Relaxed surfaces of Al2ZnSiAs4 (I-4)

Miller indices refer to the conventional cell with roughly a = 5.6 Å, c = 11.2 Å. A slab's termination, or an adsorbate's site, needn't be the most stable one. Unless it was free, the lattice is the bulk crystal's, which may come from another functional.

A (100) slab (8 Al, 16 As, 4 Si and 4 Zn atoms), relaxed in r2SCAN:
32
Lattice="5.6166 0 0 0 11.2414 0 0 0 25.0869" pbc="T T F"
As 0.791 1.028 6.927
As 4.481 10.596 6.862
Si 2.684 0.135 8.346
Al 5.322 2.786 8.384
Zn 5.255 8.942 8.451
Al 3.498 4.755 8.696
As 4.329 6.958 9.636
As 1.31 4.183 9.692
As 1.505 9.803 9.699
As 3.999 1.403 9.869
Si 0.092 5.655 11.108
Al 2.883 8.363 11.093
Al 5.579 11.209 11.115
Zn 2.701 2.863 11.243
As 4.282 4.248 12.481
As 1.457 6.997 12.481
As 1.351 1.376 12.606
As 4.143 9.869 12.606
Zn 0.107 8.484 13.844
Si 2.716 0.035 13.979
Al 5.542 2.743 13.994
Al 2.846 5.588 13.972
As 4.426 7.024 15.218
As 1.303 4.182 15.388
As 1.499 9.803 15.395
As 4.096 1.337 15.451
Al 4.927 10.376 16.391
Zn 3.17 3.321 16.636
Si 0.124 5.756 16.741
Al 3.102 8.407 16.703
As 3.944 4.975 18.225
As 2.017 6.648 18.16

A (100) slab with CO added as an adsorbate (16 Al, 32 As, 1 C, 1 O, 8 Si and 8 Zn atoms), relaxed in r2SCAN with the first 36 atoms held:
66
Lattice="11.2332 0 0 0 11.2414 0 0 0 25.0869" pbc="T T F"
As 4.481 10.596 5.612
As 10.098 10.596 5.612
As 0.791 1.028 5.677
As 6.407 1.028 5.677
Si 2.684 0.135 7.096
Si 8.301 0.135 7.096
Al 5.322 2.786 7.134
Al 10.939 2.786 7.134
Zn 5.255 8.942 7.201
Zn 10.871 8.942 7.201
Al 3.498 4.755 7.446
Al 9.114 4.755 7.446
As 1.31 4.183 8.442
As 6.926 4.183 8.442
As 4.329 6.958 8.386
As 9.945 6.958 8.386
As 1.505 9.803 8.449
As 7.122 9.803 8.449
As 3.999 1.403 8.619
As 9.616 1.403 8.619
Al 2.883 8.363 9.843
Al 8.5 8.363 9.843
Si 0.092 5.655 9.858
Si 5.709 5.655 9.858
Al 5.579 11.209 9.865
Al 11.195 11.209 9.865
Zn 2.701 2.863 9.993
Zn 8.318 2.863 9.993
As 4.282 4.248 11.231
As 9.899 4.248 11.231
As 1.457 6.997 11.231
As 7.074 6.997 11.231
As 1.351 1.376 11.356
As 6.968 1.376 11.356
As 4.143 9.869 11.356
As 9.759 9.869 11.356
Zn 0.109 8.486 12.591
Zn 5.716 8.472 12.569
Si 2.711 0.029 12.727
Si 8.33 0.033 12.733
Al 5.545 2.746 12.747
Al 11.161 2.747 12.746
Al 2.853 5.598 12.725
Al 8.465 5.591 12.721
As 4.437 7.036 13.966
As 10.042 7.033 13.966
As 1.305 4.195 14.14
As 6.925 4.184 14.143
As 1.502 9.804 14.144
As 7.094 9.774 14.109
As 4.076 1.349 14.2
As 9.71 1.341 14.203
Al 10.547 10.381 15.145
Al 4.997 10.499 15.259
Zn 3.171 3.34 15.392
Zn 8.797 3.334 15.392
Al 8.714 8.419 15.446
Al 3.146 8.455 15.444
Si 0.137 5.778 15.492
Si 5.747 5.765 15.489
C 5.926 0.191 16.81
As 2.034 6.684 16.898
As 7.637 6.661 16.908
As 3.951 4.994 16.976
As 9.573 4.991 16.976
O 6.44 0.571 17.746

A (100) slab with CO added as an adsorbate (16 Al, 32 As, 1 C, 1 O, 8 Si and 8 Zn atoms), relaxed in r2SCAN with the first 36 atoms held:
66
Lattice="11.2332 0 0 0 11.2414 0 0 0 25.0869" pbc="T T F"
As 4.481 10.596 5.612
As 10.098 10.596 5.612
As 0.791 1.028 5.677
As 6.407 1.028 5.677
Si 2.684 0.135 7.096
Si 8.301 0.135 7.096
Al 5.322 2.786 7.134
Al 10.939 2.786 7.134
Zn 5.255 8.942 7.201
Zn 10.871 8.942 7.201
Al 3.498 4.755 7.446
Al 9.114 4.755 7.446
As 1.31 4.183 8.442
As 6.926 4.183 8.442
As 4.329 6.958 8.386
As 9.945 6.958 8.386
As 1.505 9.803 8.449
As 7.122 9.803 8.449
As 3.999 1.403 8.619
As 9.616 1.403 8.619
Al 2.883 8.363 9.843
Al 8.5 8.363 9.843
Si 0.092 5.655 9.858
Si 5.709 5.655 9.858
Al 5.579 11.209 9.865
Al 11.195 11.209 9.865
Zn 2.701 2.863 9.993
Zn 8.318 2.863 9.993
As 4.282 4.248 11.231
As 9.899 4.248 11.231
As 1.457 6.997 11.231
As 7.074 6.997 11.231
As 1.351 1.376 11.356
As 6.968 1.376 11.356
As 4.143 9.869 11.356
As 9.759 9.869 11.356
Zn 0.099 8.471 12.586
Zn 5.728 8.493 12.605
Si 2.687 0.011 12.735
Si 8.444 0.116 12.749
Al 5.532 2.74 12.717
Al 8.405 5.541 12.671
Al 2.853 5.61 12.724
Al 11.122 2.724 12.773
As 9.883 7.056 13.907
As 4.501 6.955 13.991
As 6.951 4.103 14.121
As 1.268 4.248 14.149
As 1.603 9.662 14.147
As 7.142 9.881 14.092
As 4.033 1.401 14.174
As 9.88 1.237 14.266
Al 5.05 10.566 15.066
Zn 8.841 3.174 15.272
Zn 3.101 3.366 15.401
Si 11.088 5.711 15.388
Al 3.433 8.559 15.424
Si 5.809 5.655 15.477
Al 8.505 8.361 15.466
Al 10.834 9.433 15.648
C 1.013 6.951 16.333
O 0.464 8.102 16.557
As 9.46 4.872 16.932
As 7.569 6.565 16.919
As 4.169 4.781 17.021
As 2.733 6.841 17.202

A (100) slab (16 Al, 32 As, 8 Si and 8 Zn atoms), relaxed in HSE06+D4 with the first 36 atoms held:
64
Lattice="11.2332 0 0 0 11.2414 0 0 0 25.0869" pbc="T T F"
As 4.481 10.596 5.612
As 10.098 10.596 5.612
As 0.791 1.028 5.677
As 6.407 1.028 5.677
Si 2.684 0.135 7.096
Si 8.301 0.135 7.096
Al 5.322 2.786 7.134
Al 10.939 2.786 7.134
Zn 5.255 8.942 7.201
Zn 10.871 8.942 7.201
Al 3.498 4.755 7.446
Al 9.114 4.755 7.446
As 1.31 4.183 8.442
As 6.926 4.183 8.442
As 4.329 6.958 8.386
As 9.945 6.958 8.386
As 1.505 9.803 8.449
As 7.122 9.803 8.449
As 3.999 1.403 8.619
As 9.616 1.403 8.619
Al 2.883 8.363 9.843
Al 8.5 8.363 9.843
Si 0.092 5.655 9.858
Si 5.709 5.655 9.858
Al 5.579 11.209 9.865
Al 11.195 11.209 9.865
Zn 2.701 2.863 9.993
Zn 8.318 2.863 9.993
As 4.282 4.248 11.231
As 9.899 4.248 11.231
As 1.457 6.997 11.231
As 7.074 6.997 11.231
As 1.351 1.376 11.356
As 6.968 1.376 11.356
As 4.143 9.869 11.356
As 9.759 9.869 11.356
Zn 0.123 8.498 12.578
Zn 5.74 8.498 12.578
Si 2.721 0.035 12.702
Si 8.338 0.035 12.702
Al 5.537 2.74 12.72
Al 11.154 2.74 12.72
Al 2.841 5.583 12.702
Al 8.457 5.583 12.702
As 4.429 7.014 13.915
As 10.046 7.014 13.915
As 1.296 4.182 14.096
As 6.913 4.182 14.096
As 1.515 9.816 14.119
As 7.132 9.816 14.119
As 4.104 1.325 14.157
As 9.72 1.325 14.157
Al 4.926 10.357 15.076
Al 10.543 10.357 15.076
Zn 3.164 3.308 15.345
Zn 8.781 3.308 15.345
Si 0.127 5.76 15.431
Si 5.743 5.76 15.431
Al 3.107 8.394 15.39
Al 8.723 8.394 15.39
As 2.016 6.652 16.84
As 7.633 6.652 16.84
As 3.947 4.996 16.911
As 9.564 4.996 16.911

A (100) slab with CO added as an adsorbate (16 Al, 32 As, 1 C, 1 O, 8 Si and 8 Zn atoms), relaxed in HSE06+D4 with the first 36 atoms held:
66
Lattice="11.2332 0 0 0 11.2414 0 0 0 25.0869" pbc="T T F"
As 4.481 10.596 5.612
As 10.098 10.596 5.612
As 0.791 1.028 5.677
As 6.407 1.028 5.677
Si 2.684 0.135 7.096
Si 8.301 0.135 7.096
Al 5.322 2.786 7.134
Al 10.939 2.786 7.134
Zn 5.255 8.942 7.201
Zn 10.871 8.942 7.201
Al 3.498 4.755 7.446
Al 9.114 4.755 7.446
As 1.31 4.183 8.442
As 6.926 4.183 8.442
As 4.329 6.958 8.386
As 9.945 6.958 8.386
As 1.505 9.803 8.449
As 7.122 9.803 8.449
As 3.999 1.403 8.619
As 9.616 1.403 8.619
Al 2.883 8.363 9.843
Al 8.5 8.363 9.843
Si 0.092 5.655 9.858
Si 5.709 5.655 9.858
Al 5.579 11.209 9.865
Al 11.195 11.209 9.865
Zn 2.701 2.863 9.993
Zn 8.318 2.863 9.993
As 4.282 4.248 11.231
As 9.899 4.248 11.231
As 1.457 6.997 11.231
As 7.074 6.997 11.231
As 1.351 1.376 11.356
As 6.968 1.376 11.356
As 4.143 9.869 11.356
As 9.759 9.869 11.356
Zn 0.113 8.487 12.548
Zn 5.745 8.501 12.569
Si 2.718 0.034 12.701
Si 8.333 0.029 12.697
Al 5.538 2.744 12.72
Al 11.157 2.744 12.72
Al 2.843 5.586 12.699
Al 8.464 5.593 12.703
As 4.428 7.026 13.905
As 10.052 7.03 13.909
As 1.3 4.184 14.097
As 6.912 4.195 14.092
As 1.492 9.791 14.075
As 7.136 9.817 14.116
As 4.097 1.332 14.157
As 9.7 1.338 14.15
Al 4.928 10.364 15.065
Al 10.599 10.465 15.19
Zn 3.181 3.332 15.344
Zn 8.784 3.331 15.338
Si 0.132 5.774 15.419
Si 5.754 5.787 15.422
Al 3.103 8.412 15.372
Al 8.77 8.447 15.383
C 0.387 0.307 16.617
As 2.02 6.666 16.821
As 7.652 6.684 16.814
As 3.959 5.022 16.904
As 9.571 5.018 16.9
O 0.989 0.846 17.401

A (100) slab with CO added as an adsorbate (16 Al, 32 As, 1 C, 1 O, 8 Si and 8 Zn atoms), relaxed in HSE06+D4 with the first 36 atoms held:
66
Lattice="11.2332 0 0 0 11.2414 0 0 0 25.0869" pbc="T T F"
As 4.481 10.596 5.612
As 10.098 10.596 5.612
As 0.791 1.028 5.677
As 6.407 1.028 5.677
Si 2.684 0.135 7.096
Si 8.301 0.135 7.096
Al 5.322 2.786 7.134
Al 10.939 2.786 7.134
Zn 5.255 8.942 7.201
Zn 10.871 8.942 7.201
Al 3.498 4.755 7.446
Al 9.114 4.755 7.446
As 1.31 4.183 8.442
As 6.926 4.183 8.442
As 4.329 6.958 8.386
As 9.945 6.958 8.386
As 1.505 9.803 8.449
As 7.122 9.803 8.449
As 3.999 1.403 8.619
As 9.616 1.403 8.619
Al 2.883 8.363 9.843
Al 8.5 8.363 9.843
Si 0.092 5.655 9.858
Si 5.709 5.655 9.858
Al 5.579 11.209 9.865
Al 11.195 11.209 9.865
Zn 2.701 2.863 9.993
Zn 8.318 2.863 9.993
As 4.282 4.248 11.231
As 9.899 4.248 11.231
As 1.457 6.997 11.231
As 7.074 6.997 11.231
As 1.351 1.376 11.356
As 6.968 1.376 11.356
As 4.143 9.869 11.356
As 9.759 9.869 11.356
Al 8.395 5.531 12.646
Zn 0.114 8.485 12.563
Zn 5.744 8.505 12.584
Si 2.691 0.012 12.705
Si 8.45 0.118 12.719
Al 5.524 2.735 12.691
Al 11.113 2.716 12.75
Al 2.847 5.605 12.698
As 9.877 7.053 13.839
As 4.5 6.949 13.93
As 4.031 1.394 14.13
As 6.943 4.099 14.075
As 1.255 4.252 14.095
As 1.615 9.678 14.114
As 7.158 9.895 14.058
As 9.893 1.211 14.233
Al 5.045 10.55 14.99
Zn 8.836 3.157 15.226
Si 11.083 5.721 15.312
Zn 3.09 3.364 15.353
Si 5.809 5.665 15.404
Al 8.512 8.356 15.394
Al 3.437 8.552 15.355
Al 10.826 9.448 15.565
C 1.012 6.964 16.248
O 0.471 8.105 16.462
As 7.572 6.569 16.832
As 4.169 4.814 16.95
As 9.46 4.898 16.857
As 2.727 6.854 17.119
